Relaxed structures from a DFT study of Ti on Ta's site at the 1/2⟨111⟩ screw dislocation in Ta (Im-3m)

They can include metastable forms and reference structures, such as a clean host or a free molecule. Learned potentials proposed many of the starting structures, and made any amorphous part.

The defect in the dipole's cell (Ta404Ti), relaxed in PBEsol with the first 222 atoms held:
405
Lattice="20.1175 -20.9409 1.3583 20.1175 20.9409 -1.3583 0 0 8.5265" pbc="T T T"
Ta 20.804 17.443 -1.094
Ta 27.516 10.471 -0.531
Ta 23.479 8.151 -0.363
Ta 23.48 12.792 -0.355
Ta 19.458 5.823 -0.274
Ta 19.456 10.471 -0.34
Ta 19.476 1.164 -0.065
Ta 19.476 19.778 -0.01
Ta 15.485 -1.178 0.117
Ta 10.098 3.543 0.249
Ta 4.705 -1.177 0.336
Ta 30.211 5.833 0.265
Ta 11.452 -3.509 0.509
Ta 26.17 8.152 0.489
Ta 26.17 12.791 0.496
Ta 11.443 -8.153 0.598
Ta 18.118 8.146 0.607
Ta 22.138 10.472 0.596
Ta 8.746 1.156 0.714
Ta 4.737 3.485 0.741
Ta 22.137 5.828 0.661
Ta 22.138 15.115 0.682
Ta 18.129 3.491 0.756
Ta 7.401 -5.836 0.891
Ta 14.124 1.143 0.868
Ta 18.154 -1.172 1.024
Ta 32.905 5.837 1.008
Ta 18.167 -15.114 1.217
Ta 3.366 -3.504 1.169
Ta 7.351 -1.213 1.179
Ta 18.167 -10.471 1.303
Ta 14.141 -3.52 1.258
Ta 28.863 8.154 1.301
Ta 14.135 -12.79 1.402
Ta 14.135 -8.151 1.41
Ta 3.385 1.16 1.489
Ta 12.771 3.489 1.484
Ta 24.823 5.833 1.543
Ta 24.824 10.471 1.48
Ta 10.094 -10.47 1.628
Ta 10.095 -5.832 1.634
Ta 10.096 -1.192 1.639
Ta 16.785 5.818 1.579
Ta 20.797 8.15 1.568
Ta 20.796 12.794 1.581
Ta 24.825 15.109 1.56
Ta 20.803 3.499 1.711
Ta 20.804 17.443 1.748
Ta 16.803 1.158 1.829
Ta 20.829 -19.777 1.908
Ta 7.421 3.49 1.853
Ta 6.049 -3.521 2.023
Ta 16.822 -17.436 2.087
Ta 20.845 -15.119 2.147
Ta 16.823 -3.507 2.117
Ta 12.84 -1.213 2.105
Ta 31.56 8.154 2.078
Ta 16.825 -12.791 2.253
Ta 16.826 -8.151 2.261
Ta 2.035 -1.172 2.281
Ta 27.516 10.471 2.311
Ta 12.789 -10.47 2.43
Ta 12.789 -5.837 2.379
Ta 6.066 1.143 2.444
Ta 27.517 5.838 2.362
Ta 38.271 1.172 2.46
Ta 23.479 8.151 2.48
Ta 19.456 10.471 2.502
Ta 23.48 12.792 2.488
Ta 11.444 1.152 2.59
Ta 15.453 3.483 2.594
Ta 19.458 5.823 2.568
Ta 8.746 -8.153 2.663
Ta 8.739 -3.509 2.764
Ta 19.476 1.164 2.777
Ta 19.476 19.778 2.833
Ta 19.501 -17.442 2.993
Ta 15.485 -1.178 2.959
Ta 10.098 3.543 3.091
Ta 30.211 5.833 3.107
Ta 15.48 -15.108 3.181
Ta 19.509 -12.793 3.16
Ta 15.482 -5.833 3.197
Ta 4.705 -1.177 3.178
Ta 15.481 -10.47 3.261
Ta 26.17 8.152 3.331
Ta 26.17 12.791 3.339
Ta 11.443 -8.153 3.44
Ta 11.452 -3.509 3.352
Ta 18.118 8.146 3.449
Ta 22.138 10.472 3.438
Ta 22.137 5.828 3.503
Ta 22.138 15.115 3.524
Ta 8.746 1.156 3.556
Ta 4.737 3.485 3.583
Ta 18.129 3.491 3.598
Ta 7.401 -5.836 3.733
Ta 14.124 1.143 3.71
Ta 32.905 5.837 3.85
Ta 22.175 -17.45 3.944
Ta 18.154 -1.172 3.866
Ta 3.366 -3.504 4.011
Ta 7.351 -1.213 4.021
Ta 18.167 -15.114 4.059
Ta 18.167 -10.471 4.145
Ta 14.141 -3.52 4.1
Ta 28.863 8.154 4.143
Ta 14.135 -12.79 4.245
Ta 14.135 -8.151 4.252
Ta 3.385 1.16 4.331
Ta 12.771 3.489 4.326
Ta 24.824 10.471 4.322
Ta 16.785 5.818 4.422
Ta 24.823 5.833 4.386
Ta 20.797 8.15 4.41
Ta 20.796 12.794 4.423
Ta 24.825 15.109 4.402
Ta 10.094 -10.47 4.47
Ta 10.095 -5.832 4.476
Ta 10.096 -1.192 4.481
Ta 20.803 3.499 4.553
Ta 20.804 17.443 4.59
Ta 16.803 1.158 4.671
Ta 7.421 3.49 4.695
Ta 20.829 -19.777 4.751
Ta 16.822 -17.436 4.93
Ta 6.049 -3.521 4.865
Ta 12.84 -1.213 4.947
Ta 31.56 8.154 4.92
Ta 20.845 -15.119 4.989
Ta 16.823 -3.507 4.959
Ta 16.824 -12.791 5.095
Ta 16.826 -8.151 5.103
Ta 2.035 -1.172 5.123
Ta 12.789 -5.837 5.221
Ta 27.517 5.837 5.204
Ta 27.516 10.471 5.153
Ta 12.789 -10.47 5.272
Ta 6.066 1.143 5.286
Ta 38.271 1.172 5.302
Ta 23.479 8.151 5.322
Ta 19.456 10.471 5.344
Ta 23.48 12.792 5.33
Ta 11.444 1.152 5.432
Ta 15.453 3.483 5.436
Ta 19.458 5.823 5.41
Ta 8.746 -8.153 5.505
Ta 8.739 -3.509 5.606
Ta 19.476 1.164 5.619
Ta 19.476 19.778 5.675
Ta 19.501 -17.442 5.835
Ta 15.485 -1.178 5.801
Ta 10.098 3.543 5.934
Ta 30.211 5.833 5.949
Ta 15.48 -15.108 6.023
Ta 19.509 -12.793 6.002
Ta 15.482 -5.833 6.039
Ta 4.705 -1.177 6.02
Ta 15.481 -10.47 6.103
Ta 11.452 -3.509 6.194
Ta 26.17 8.152 6.173
Ta 26.17 12.791 6.181
Ta 11.443 -8.153 6.282
Ta 22.137 5.828 6.345
Ta 18.118 8.146 6.291
Ta 22.138 10.472 6.28
Ta 8.746 1.156 6.398
Ta 4.736 3.485 6.425
Ta 18.129 3.491 6.441
Ta 22.138 15.115 6.365
Ta 7.401 -5.836 6.575
Ta 14.124 1.143 6.553
Ta 18.154 -1.172 6.708
Ta 32.905 5.837 6.692
Ta 22.175 -17.45 6.786
Ta 18.167 -15.114 6.901
Ta 3.366 -3.504 6.854
Ta 14.141 -3.52 6.942
Ta 7.351 -1.213 6.863
Ta 18.167 -10.471 6.987
Ta 28.863 8.154 6.985
Ta 14.135 -12.79 7.087
Ta 14.135 -8.151 7.094
Ta 3.385 1.16 7.173
Ta 12.771 3.489 7.168
Ta 24.823 5.833 7.227
Ta 24.824 10.471 7.163
Ta 24.825 15.109 7.244
Ta 10.094 -10.47 7.313
Ta 10.095 -5.832 7.318
Ta 10.096 -1.192 7.323
Ta 16.785 5.818 7.263
Ta 20.797 8.15 7.252
Ta 20.796 12.794 7.264
Ta 20.803 3.499 7.395
Ta 16.803 1.158 7.513
Ta 7.421 3.49 7.536
Ta 20.829 -19.777 7.593
Ta 6.049 -3.521 7.707
Ta 16.822 -17.436 7.772
Ta 20.845 -15.119 7.831
Ta 16.823 -3.507 7.802
Ta 12.839 -1.213 7.789
Ta 31.56 8.154 7.762
Ta 16.824 -12.791 7.938
Ta 16.826 -8.151 7.946
Ta 2.035 -1.172 7.965
Ta 27.517 5.838 8.046
Ta 12.789 -10.47 8.114
Ta 12.789 -5.837 8.063
Ta 6.066 1.143 8.128
Ta 38.271 1.173 8.144
Ta 8.746 -8.153 8.347
Ta 11.444 1.152 8.274
Ta 15.453 3.483 8.277
Ta 8.739 -3.509 8.448
Ta 19.501 -17.442 8.678
Ta 19.508 -12.793 8.845
Ta 15.48 -15.108 8.865
Ta 15.481 -10.47 8.946
Ta 15.482 -5.833 8.882
Ta 22.175 -17.45 9.629
Ta 11.43 10.473 -0.601
Ta 15.443 8.144 -0.407
Ta 15.442 12.799 -0.391
Ta 23.482 3.507 -0.219
Ta 19.459 15.12 -0.248
Ta 34.257 3.521 -0.124
Ta 6.075 5.816 -0.018
Ta 30.21 1.192 0.265
Ta 10.095 8.147 0.263
Ta 27.542 -3.488 0.405
Ta 36.921 -1.16 0.41
Ta 27.539 -8.148 0.534
Ta 14.115 5.815 0.529
Ta 14.105 10.471 0.477
Ta 26.165 3.521 0.639
Ta 18.118 12.797 0.62
Ta 32.955 1.212 0.722
Ta 31.557 -5.824 0.801
Ta 18.13 17.451 0.797
Ta 22.152 1.172 0.874
Ta 26.184 -1.144 1.026
Ta 22.18 -3.491 1.14
Ta 8.749 5.826 1.104
Ta 18.169 -5.827 1.237
Ta 35.567 -3.485 1.16
Ta 31.561 -1.157 1.194
Ta 22.188 -12.795 1.278
Ta 22.191 -8.145 1.29
Ta 26.203 -10.469 1.424
Ta 26.215 -5.814 1.355
Ta 28.854 3.51 1.389
Ta 12.771 8.146 1.365
Ta 12.769 12.798 1.382
Ta 16.779 10.472 1.514
Ta 30.207 -8.14 1.631
Ta 30.204 -3.548 1.646
Ta 35.602 1.177 1.563
Ta 16.785 15.125 1.608
Ta 24.822 1.177 1.78
Ta 34.23 -5.815 1.922
Ta 20.83 -1.164 1.963
Ta 31.567 3.508 1.977
Ta 24.858 -3.487 2.139
Ta 28.862 -1.152 2.147
Ta 20.851 -10.47 2.239
Ta 20.849 -5.822 2.171
Ta 11.442 5.826 2.249
Ta 11.431 10.471 2.243
Ta 24.864 -12.797 2.291
Ta 24.868 -8.14 2.302
Ta 34.24 -1.145 2.3
Ta 15.443 8.144 2.435
Ta 28.876 -10.468 2.5
Ta 28.867 -5.825 2.494
Ta 15.441 12.8 2.452
Ta 27.467 1.212 2.635
Ta 23.482 3.507 2.623
Ta 19.46 15.12 2.594
Ta 34.257 3.521 2.718
Ta 6.075 5.816 2.824
Ta 32.882 -3.491 2.892
Ta 23.503 -1.159 2.909
Ta 19.503 -3.499 3.029
Ta 23.52 -15.124 3.134
Ta 30.209 1.191 3.106
Ta 10.094 8.148 3.105
Ta 23.528 -10.469 3.227
Ta 19.51 -8.149 3.172
Ta 23.523 -5.817 3.158
Ta 27.536 -3.49 3.248
Ta 36.921 -1.16 3.253
Ta 14.104 10.473 3.318
Ta 27.536 -12.795 3.362
Ta 27.538 -8.142 3.376
Ta 14.115 5.815 3.371
Ta 26.165 3.52 3.481
Ta 18.117 12.797 3.463
Ta 31.554 -5.825 3.645
Ta 32.955 1.212 3.564
Ta 18.129 17.451 3.64
Ta 22.152 1.172 3.716
Ta 26.181 -1.141 3.867
Ta 8.75 5.826 3.946
Ta 22.179 -3.491 3.982
Ta 35.566 -3.486 4.002
Ta 31.56 -1.155 4.037
Ta 22.188 -12.795 4.12
Ta 22.19 -8.145 4.132
Ta 18.168 -5.827 4.08
Ta 26.194 -5.814 4.203
Ta 28.854 3.51 4.231
Ta 12.771 8.147 4.208
Ta 12.767 12.8 4.228
Ta 26.202 -10.47 4.265
Ta 35.601 1.177 4.405
Ta 16.779 10.472 4.355
Ta 30.21 -8.143 4.48
Ta 30.204 -3.544 4.492
Ta 16.783 15.126 4.45
Ta 24.822 1.178 4.622
Ta 34.227 -5.814 4.763
Ta 20.83 -1.164 4.805
Ta 31.567 3.508 4.819
Ta 20.848 -5.822 5.014
Ta 24.854 -3.484 4.984
Ta 28.859 -1.152 4.989
Ta 24.863 -12.797 5.133
Ta 20.85 -10.47 5.08
Ta 24.866 -8.141 5.147
Ta 34.24 -1.145 5.141
Ta 11.442 5.826 5.091
Ta 11.43 10.473 5.084
Ta 28.876 -10.467 5.343
Ta 28.862 -5.825 5.334
Ta 15.443 8.144 5.277
Ta 15.441 12.8 5.294
Ta 19.459 15.12 5.436
Ta 27.467 1.213 5.478
Ta 23.482 3.507 5.466
Ta 34.257 3.521 5.561
Ta 32.878 -3.492 5.736
Ta 6.075 5.816 5.667
Ta 23.503 -1.157 5.751
Ta 19.503 -3.498 5.871
Ta 30.209 1.192 5.949
Ta 10.094 8.147 5.948
Ta 23.52 -15.123 5.976
Ta 19.51 -8.149 6.015
Ta 23.521 -5.817 5.999
Ta 23.527 -10.47 6.068
Ta 27.535 -3.49 6.095
Ta 36.92 -1.16 6.095
Ta 27.535 -12.795 6.204
Ta 27.541 -8.137 6.225
Ta 14.115 5.815 6.213
Ta 14.104 10.473 6.161
Ta 26.165 3.521 6.323
Ta 18.117 12.797 6.305
Ta 32.954 1.211 6.406
Ta 31.534 -5.824 6.493
Ta 18.13 17.451 6.482
Ta 22.151 1.172 6.559
Ta 26.182 -1.142 6.711
Ta 22.178 -3.49 6.824
Ta 35.566 -3.485 6.844
Ta 8.749 5.826 6.788
Ta 18.169 -5.827 6.922
Ta 31.557 -1.158 6.879
Ta 22.188 -12.795 6.963
Ta 22.19 -8.145 6.975
Ta 26.195 -5.814 7.048
Ta 26.203 -10.468 7.109
Ta 28.854 3.511 7.073
Ta 12.772 8.145 7.05
Ta 12.769 12.798 7.067
Ta 35.601 1.177 7.247
Ta 16.779 10.472 7.198
Ta 30.209 -8.149 7.322
Ta 30.196 -3.543 7.335
Ta 16.784 15.125 7.292
Ta 24.821 1.179 7.464
Ta 34.224 -5.814 7.605
Ta 20.83 -1.164 7.647
Ta 31.567 3.508 7.661
Ta 24.857 -3.484 7.825
Ta 28.86 -1.147 7.83
Ta 20.85 -10.47 7.923
Ta 20.849 -5.822 7.856
Ta 11.441 5.825 7.933
Ta 24.863 -12.798 7.975
Ta 24.867 -8.141 7.989
Ta 34.24 -1.145 7.984
Ta 28.876 -10.471 8.185
Ti 28.867 -5.828 8.177
Ta 27.467 1.214 8.32
Ta 32.881 -3.49 8.577
Ta 23.504 -1.159 8.593
Ta 19.503 -3.499 8.714
Ta 23.52 -15.124 8.818
Ta 23.528 -5.817 8.842
Ta 23.528 -10.469 8.911
Ta 19.51 -8.149 8.857
Ta 27.536 -12.796 9.046

The defect in the dipole's cell (Ta404Ti), relaxed in PBEsol with the first 222 atoms held:
405
Lattice="20.1175 -20.9409 1.3583 20.1175 20.9409 -1.3583 0 0 8.5265" pbc="T T T"
Ta 20.804 17.443 -1.094
Ta 27.516 10.471 -0.531
Ta 15.443 8.143 -0.408
Ta 23.479 8.151 -0.363
Ta 15.443 12.799 -0.393
Ta 23.48 12.792 -0.355
Ta 19.458 5.823 -0.274
Ta 19.456 10.471 -0.34
Ta 23.482 3.508 -0.218
Ta 19.46 15.12 -0.248
Ta 19.476 1.164 -0.065
Ta 19.476 19.778 -0.01
Ta 10.098 3.543 0.249
Ta 4.705 -1.177 0.336
Ta 30.21 1.193 0.26
Ta 30.211 5.833 0.265
Ta 36.921 -1.159 0.41
Ta 11.452 -3.509 0.509
Ta 14.115 5.815 0.529
Ta 26.17 8.152 0.489
Ta 14.104 10.471 0.475
Ta 26.17 12.791 0.496
Ta 26.166 3.521 0.641
Ta 18.118 8.146 0.607
Ta 22.138 10.472 0.596
Ta 18.118 12.797 0.62
Ta 8.746 1.156 0.714
Ta 32.955 1.214 0.72
Ta 22.137 5.828 0.661
Ta 22.138 15.115 0.682
Ta 31.557 -5.825 0.795
Ta 18.129 3.491 0.756
Ta 18.13 17.451 0.797
Ta 7.401 -5.836 0.891
Ta 14.124 1.143 0.868
Ta 22.152 1.173 0.875
Ta 3.366 -3.504 1.169
Ta 35.57 -3.484 1.158
Ta 7.351 -1.213 1.179
Ta 31.56 -1.156 1.185
Ta 28.863 8.154 1.301
Ta 28.854 3.51 1.389
Ta 12.771 8.145 1.365
Ta 12.771 12.797 1.38
Ta 12.771 3.489 1.484
Ta 24.823 5.833 1.543
Ta 16.779 10.472 1.513
Ta 24.824 10.471 1.48
Ta 10.095 -5.832 1.634
Ta 30.208 -3.543 1.65
Ta 10.096 -1.192 1.639
Ta 16.785 5.818 1.579
Ta 20.797 8.15 1.568
Ta 20.796 12.794 1.581
Ta 16.786 15.125 1.607
Ta 24.825 15.109 1.56
Ta 20.803 3.499 1.711
Ta 20.804 17.443 1.748
Ta 16.803 1.158 1.829
Ta 24.821 1.179 1.782
Ta 34.231 -5.815 1.916
Ta 6.049 -3.521 2.023
Ta 31.567 3.509 1.977
Ta 12.84 -1.213 2.105
Ta 28.862 -1.151 2.151
Ta 11.442 5.825 2.249
Ta 2.035 -1.172 2.281
Ta 34.24 -1.143 2.297
Ta 27.516 10.471 2.311
Ta 27.517 5.838 2.362
Ta 15.443 8.143 2.435
Ta 15.443 12.799 2.449
Ta 23.479 8.151 2.48
Ta 19.456 10.471 2.502
Ta 23.48 12.792 2.488
Ta 11.444 1.152 2.59
Ta 27.466 1.213 2.636
Ta 15.453 3.483 2.594
Ta 23.482 3.508 2.624
Ta 19.458 5.823 2.568
Ta 19.46 15.12 2.594
Ta 8.746 -8.153 2.663
Ta 8.739 -3.509 2.764
Ta 19.476 1.164 2.777
Ta 19.476 19.778 2.833
Ta 32.885 -3.49 2.888
Ta 30.21 1.193 3.102
Ta 10.098 3.543 3.091
Ta 30.211 5.833 3.107
Ta 4.705 -1.177 3.178
Ta 36.921 -1.159 3.252
Ta 26.17 8.152 3.331
Ta 14.104 10.471 3.317
Ta 26.17 12.791 3.339
Ta 11.452 -3.509 3.352
Ta 14.115 5.815 3.371
Ta 18.118 8.146 3.449
Ta 22.138 10.472 3.438
Ta 26.166 3.521 3.483
Ta 22.137 5.828 3.503
Ta 18.118 12.796 3.462
Ta 22.138 15.115 3.524
Ta 31.557 -5.825 3.637
Ta 8.746 1.156 3.556
Ta 32.955 1.214 3.562
Ta 18.129 3.491 3.598
Ta 18.13 17.451 3.639
Ta 7.401 -5.836 3.733
Ta 14.124 1.143 3.71
Ta 22.152 1.173 3.717
Ta 3.366 -3.504 4.011
Ta 35.569 -3.484 4
Ta 7.351 -1.213 4.021
Ta 31.56 -1.156 4.027
Ta 28.863 8.154 4.143
Ta 28.854 3.51 4.232
Ta 12.771 8.145 4.207
Ta 12.771 12.797 4.222
Ta 12.771 3.489 4.326
Ta 24.824 10.471 4.322
Ta 16.785 5.818 4.422
Ta 24.823 5.833 4.386
Ta 20.797 8.15 4.41
Ta 16.779 10.472 4.355
Ta 20.796 12.794 4.423
Ta 16.786 15.125 4.449
Ta 24.825 15.109 4.402
Ta 10.095 -5.832 4.476
Ta 30.208 -3.543 4.492
Ta 10.096 -1.192 4.481
Ta 24.821 1.179 4.624
Ta 20.803 3.499 4.553
Ta 20.804 17.443 4.59
Ta 16.803 1.158 4.671
Ta 34.231 -5.815 4.759
Ta 31.567 3.509 4.819
Ta 6.049 -3.521 4.865
Ta 12.84 -1.213 4.947
Ta 28.862 -1.152 4.993
Ta 2.035 -1.172 5.123
Ta 34.24 -1.143 5.139
Ta 11.441 5.825 5.091
Ta 27.517 5.837 5.204
Ta 27.516 10.471 5.153
Ta 15.443 8.143 5.277
Ta 23.479 8.151 5.322
Ta 19.456 10.471 5.344
Ta 15.443 12.799 5.292
Ta 23.48 12.792 5.33
Ta 11.444 1.152 5.432
Ta 15.453 3.483 5.436
Ta 19.458 5.823 5.41
Ta 19.46 15.12 5.436
Ta 8.746 -8.153 5.505
Ta 27.466 1.213 5.478
Ta 23.482 3.508 5.466
Ta 8.739 -3.509 5.606
Ta 19.476 1.164 5.619
Ta 32.885 -3.489 5.73
Ta 19.476 19.778 5.675
Ta 30.21 1.193 5.944
Ta 10.098 3.543 5.934
Ta 30.211 5.833 5.949
Ta 4.705 -1.177 6.02
Ta 36.921 -1.159 6.094
Ta 11.452 -3.509 6.194
Ta 14.115 5.815 6.213
Ta 26.17 8.152 6.173
Ta 14.104 10.471 6.159
Ta 26.17 12.791 6.181
Ta 26.166 3.521 6.325
Ta 22.137 5.828 6.345
Ta 18.118 8.146 6.291
Ta 22.138 10.472 6.28
Ta 18.118 12.796 6.304
Ta 8.746 1.156 6.398
Ta 32.955 1.214 6.405
Ta 18.129 3.491 6.441
Ta 22.138 15.115 6.365
Ta 31.557 -5.825 6.479
Ta 18.13 17.451 6.481
Ta 7.401 -5.836 6.575
Ta 14.124 1.143 6.553
Ta 22.152 1.173 6.559
Ta 35.569 -3.484 6.842
Ta 3.366 -3.504 6.854
Ta 7.351 -1.213 6.863
Ta 31.56 -1.156 6.869
Ta 12.771 8.145 7.049
Ta 28.863 8.154 6.985
Ta 28.854 3.51 7.073
Ta 12.771 12.797 7.063
Ta 12.771 3.489 7.168
Ta 24.823 5.833 7.227
Ta 16.779 10.472 7.197
Ta 24.824 10.471 7.163
Ta 24.825 15.109 7.244
Ta 10.095 -5.832 7.318
Ta 30.208 -3.543 7.334
Ta 10.096 -1.192 7.323
Ta 16.785 5.818 7.263
Ta 20.797 8.15 7.252
Ta 20.796 12.794 7.264
Ta 16.786 15.125 7.291
Ta 20.803 3.499 7.395
Ta 16.803 1.158 7.513
Ta 24.821 1.179 7.466
Ta 34.231 -5.815 7.6
Ta 6.049 -3.521 7.707
Ta 31.567 3.509 7.661
Ta 12.839 -1.213 7.789
Ta 28.862 -1.152 7.835
Ta 11.442 5.825 7.933
Ta 2.035 -1.172 7.965
Ta 34.24 -1.143 7.981
Ta 27.517 5.838 8.046
Ta 8.746 -8.153 8.347
Ta 11.444 1.152 8.274
Ta 27.466 1.213 8.32
Ta 15.453 3.483 8.277
Ta 8.739 -3.509 8.448
Ta 32.885 -3.489 8.572
Ta 11.431 10.471 -0.601
Ta 34.258 3.522 -0.124
Ta 6.074 5.817 -0.018
Ta 15.485 -1.179 0.117
Ta 10.094 8.146 0.263
Ta 27.535 -3.489 0.415
Ta 27.532 -8.145 0.535
Ta 11.443 -8.153 0.598
Ta 4.736 3.486 0.741
Ta 18.154 -1.173 1.024
Ta 26.182 -1.142 1.031
Ta 32.906 5.837 1.008
Ta 22.176 -3.492 1.143
Ta 8.749 5.826 1.104
Ta 18.167 -15.114 1.215
Ta 18.169 -5.827 1.236
Ta 22.185 -12.793 1.276
Ta 18.17 -10.471 1.301
Ta 22.186 -8.148 1.29
Ta 14.141 -3.521 1.258
Ta 14.137 -12.79 1.402
Ta 26.201 -10.47 1.425
Ta 14.137 -8.151 1.41
Ta 26.19 -5.816 1.37
Ta 3.385 1.161 1.489
Ta 10.094 -10.47 1.629
Ta 30.211 -8.146 1.636
Ta 35.601 1.179 1.563
Ta 20.83 -19.776 1.908
Ta 7.421 3.49 1.853
Ta 20.83 -1.164 1.964
Ta 16.824 -17.434 2.087
Ta 20.846 -15.116 2.147
Ta 16.825 -3.509 2.117
Ta 24.853 -3.484 2.148
Ta 31.56 8.155 2.078
Ta 20.849 -10.47 2.237
Ta 20.847 -5.825 2.174
Ta 11.43 10.471 2.241
Ta 16.828 -12.789 2.255
Ta 24.859 -12.796 2.294
Ta 16.829 -8.153 2.263
Ta 24.859 -8.145 2.309
Ta 12.791 -10.47 2.43
Ta 12.789 -5.837 2.379
Ta 6.066 1.144 2.444
Ta 28.874 -10.47 2.501
Ta 28.864 -5.825 2.492
Ta 38.271 1.173 2.459
Ta 34.258 3.522 2.718
Ta 6.074 5.817 2.825
Ta 23.502 -1.158 2.912
Ta 19.502 -17.441 2.993
Ta 19.503 -3.5 3.029
Ta 15.485 -1.179 2.959
Ta 23.519 -15.123 3.133
Ta 10.094 8.146 3.105
Ta 15.482 -15.107 3.18
Ta 19.514 -12.783 3.167
Ta 23.51 -10.471 3.238
Ta 19.514 -8.16 3.181
Ta 15.483 -5.834 3.197
Ta 23.52 -5.818 3.161
Ta 15.483 -10.47 3.261
Ta 27.535 -3.489 3.257
Ta 27.534 -12.796 3.362
Ta 11.443 -8.153 3.44
Ta 27.533 -8.145 3.377
Ta 4.736 3.486 3.583
Ta 32.905 5.837 3.85
Ta 22.175 -17.449 3.944
Ta 18.155 -1.173 3.866
Ta 26.182 -1.143 3.873
Ta 8.749 5.826 3.946
Ta 22.176 -3.491 3.985
Ta 18.169 -15.111 4.059
Ta 22.187 -12.798 4.119
Ta 18.168 -10.471 4.145
Ta 22.188 -8.143 4.133
Ta 18.17 -5.831 4.08
Ta 14.142 -3.521 4.1
Ta 14.137 -12.789 4.245
Ta 26.191 -5.816 4.213
Ta 26.197 -10.47 4.268
Ta 14.137 -8.151 4.253
Ta 3.385 1.16 4.331
Ta 35.601 1.178 4.405
Ta 10.094 -10.47 4.471
Ta 30.211 -8.146 4.478
Ta 7.421 3.491 4.695
Ta 20.83 -19.777 4.75
Ta 20.83 -1.164 4.806
Ta 16.823 -17.435 4.929
Ta 31.56 8.154 4.92
Ta 20.846 -15.117 4.988
Ta 20.847 -5.824 5.015
Ta 16.825 -3.508 4.959
Ta 24.853 -3.484 4.99
Ta 16.827 -12.79 5.096
Ta 24.861 -12.798 5.134
Ti 20.852 -10.47 5.081
Ta 16.828 -8.152 5.104
Ta 24.861 -8.144 5.15
Ta 11.43 10.471 5.083
Ta 12.789 -5.837 5.221
Ta 12.79 -10.47 5.273
Ta 28.875 -10.47 5.342
Ta 28.864 -5.825 5.335
Ta 6.065 1.144 5.286
Ta 38.271 1.173 5.302
Ta 34.258 3.522 5.56
Ta 6.075 5.816 5.667
Ta 19.502 -17.44 5.835
Ta 15.485 -1.179 5.801
Ta 23.503 -1.158 5.754
Ta 19.503 -3.5 5.872
Ta 10.094 8.146 5.947
Ta 15.482 -15.107 6.022
Ta 23.518 -15.12 5.975
Ta 19.509 -12.793 6.002
Ta 19.509 -8.149 6.015
Ta 15.483 -5.834 6.039
Ta 23.518 -5.821 6.004
Ta 15.485 -10.47 6.103
Ta 23.529 -10.471 6.073
Ta 27.535 -3.489 6.099
Ta 27.534 -12.796 6.204
Ta 27.533 -8.145 6.219
Ta 11.443 -8.153 6.282
Ta 4.736 3.486 6.425
Ta 18.154 -1.173 6.708
Ta 26.182 -1.143 6.715
Ta 32.906 5.837 6.692
Ta 22.175 -17.449 6.786
Ta 22.176 -3.491 6.827
Ta 8.749 5.826 6.789
Ta 18.169 -15.113 6.901
Ta 18.17 -5.829 6.922
Ta 14.141 -3.52 6.942
Ta 22.18 -12.784 6.955
Ta 18.18 -10.471 6.98
Ta 22.181 -8.156 6.968
Ta 14.137 -12.789 7.087
Ta 26.201 -10.47 7.111
Ta 14.136 -8.151 7.095
Ta 26.191 -5.815 7.055
Ta 3.385 1.16 7.173
Ta 35.601 1.178 7.247
Ta 10.094 -10.47 7.313
Ta 30.211 -8.145 7.32
Ta 7.421 3.491 7.537
Ta 20.83 -19.776 7.593
Ta 20.829 -1.164 7.649
Ta 16.824 -17.434 7.771
Ta 20.847 -15.115 7.829
Ta 16.825 -3.509 7.801
Ta 24.853 -3.484 7.832
Ta 31.56 8.154 7.762
Ta 16.828 -12.789 7.936
Ta 20.85 -10.471 7.925
Ta 16.829 -8.153 7.945
Ta 20.848 -5.826 7.856
Ta 24.859 -12.797 7.976
Ta 24.859 -8.144 7.991
Ta 12.791 -10.47 8.114
Ta 12.789 -5.837 8.063
Ta 6.066 1.143 8.128
Ta 38.272 1.173 8.144
Ta 28.875 -10.47 8.184
Ta 28.864 -5.825 8.177
Ta 23.502 -1.158 8.596
Ta 19.503 -17.44 8.677
Ta 19.504 -3.5 8.714
Ta 23.52 -15.123 8.819
Ta 19.51 -12.79 8.846
Ta 23.52 -5.818 8.847
Ta 15.483 -15.106 8.865
Ta 15.481 -10.471 8.947
Ta 23.523 -10.47 8.916
Ta 19.51 -8.152 8.859
Ta 15.484 -5.835 8.882
Ta 27.532 -12.796 9.047
Ta 22.175 -17.448 9.628
